Relaxed surfaces of BeGeAsP (Cc)

Miller indices refer to the conventional cell with roughly a = 7.5 Å, b = 7.5 Å, c = 6.5 Å, beta = 125.1°. A slab's termination, or an adsorbate's site, needn't be the most stable one. Unless it was free, the lattice is the bulk crystal's, which may come from another functional.

A (010) slab (4 As, 4 Be, 4 Ge and 4 P atoms), relaxed in RPBE:
16
Lattice="6.5918 0 0 -2.2193 6.2101 0 0 0 19.8392" pbc="T T F"
As 5.477 0.731 6.829
P 1.185 4.026 6.913
Ge -0.805 3.09 7.452
Be 1.248 6.065 7.551
Be 2.038 3.162 8.772
P 2.214 0.976 8.867
Ge -0.021 0.147 8.972
As 4.201 3.887 9.115
As 0.905 3.887 10.724
Ge 3.275 0.147 10.867
P 5.51 0.976 10.972
Be 5.334 3.162 11.067
Be -2.048 6.065 12.288
Ge 2.491 3.09 12.388
P 4.481 4.026 12.926
As 2.181 0.731 13.01

A (010) slab with CO added as an adsorbate (4 As, 4 Be, 1 C, 4 Ge, 1 O and 4 P atoms), relaxed in RPBE with the first 8 atoms held:
18
Lattice="6.5918 0 0 -2.2193 6.2101 0 0 0 19.8392" pbc="T T F"
As 5.477 0.731 5.579
P 1.185 4.026 5.663
Ge -0.804 3.09 6.202
Be 1.248 6.065 6.301
Be 2.038 3.162 7.522
P 2.214 0.976 7.617
Ge -0.021 0.147 7.722
As 4.201 3.887 7.865
As 0.918 3.887 9.488
Ge 3.279 0.151 9.604
P 5.518 0.972 9.708
Be 5.337 3.153 9.788
Ge 2.515 3.112 11.162
Be -2.197 6.201 11.315
P 4.515 4.02 11.662
As 2.243 0.75 11.77
C 6.001 0.499 12.878
O 5.736 0.743 13.965

A (010) slab with CO added as an adsorbate (4 As, 4 Be, 1 C, 4 Ge, 1 O and 4 P atoms), relaxed in RPBE with the first 8 atoms held:
18
Lattice="6.5918 0 0 -2.2193 6.2101 0 0 0 19.8392" pbc="T T F"
As 5.477 0.731 5.579
P 1.185 4.026 5.663
Ge -0.804 3.09 6.202
Be 1.248 6.065 6.301
Be 2.038 3.162 7.522
P 2.214 0.976 7.617
Ge -0.021 0.147 7.722
As 4.201 3.887 7.865
As 1.046 3.851 9.504
Be -1.093 3.14 9.639
Ge 3.184 0.115 9.65
P 5.459 0.966 9.706
Be 0.23 0.037 11.053
P 4.176 4.087 11.283
As 2.177 0.777 11.805
Ge 1.77 3.301 11.881
C 4.855 3.856 12.833
O 5.202 3.671 13.927

A (010) slab with CO added as an adsorbate (4 As, 4 Be, 1 C, 4 Ge, 1 O and 4 P atoms), relaxed in RPBE with the first 8 atoms held:
18
Lattice="6.5918 0 0 -2.2193 6.2101 0 0 0 19.8392" pbc="T T F"
As 5.477 0.731 5.579
P 1.185 4.026 5.663
Ge -0.804 3.09 6.202
Be 1.248 6.065 6.301
Be 2.038 3.162 7.522
P 2.214 0.976 7.617
Ge -0.021 0.147 7.722
As 4.201 3.887 7.865
As 0.917 3.881 9.443
Ge 3.274 0.14 9.608
P 5.506 0.978 9.721
Be 5.353 3.178 9.809
Be -2.066 6.048 11.035
Ge 2.426 3.115 11.225
P 4.498 4.017 11.659
As 2.166 0.693 11.754
C 1.425 3.741 13.19
O 1.3 3.858 14.318
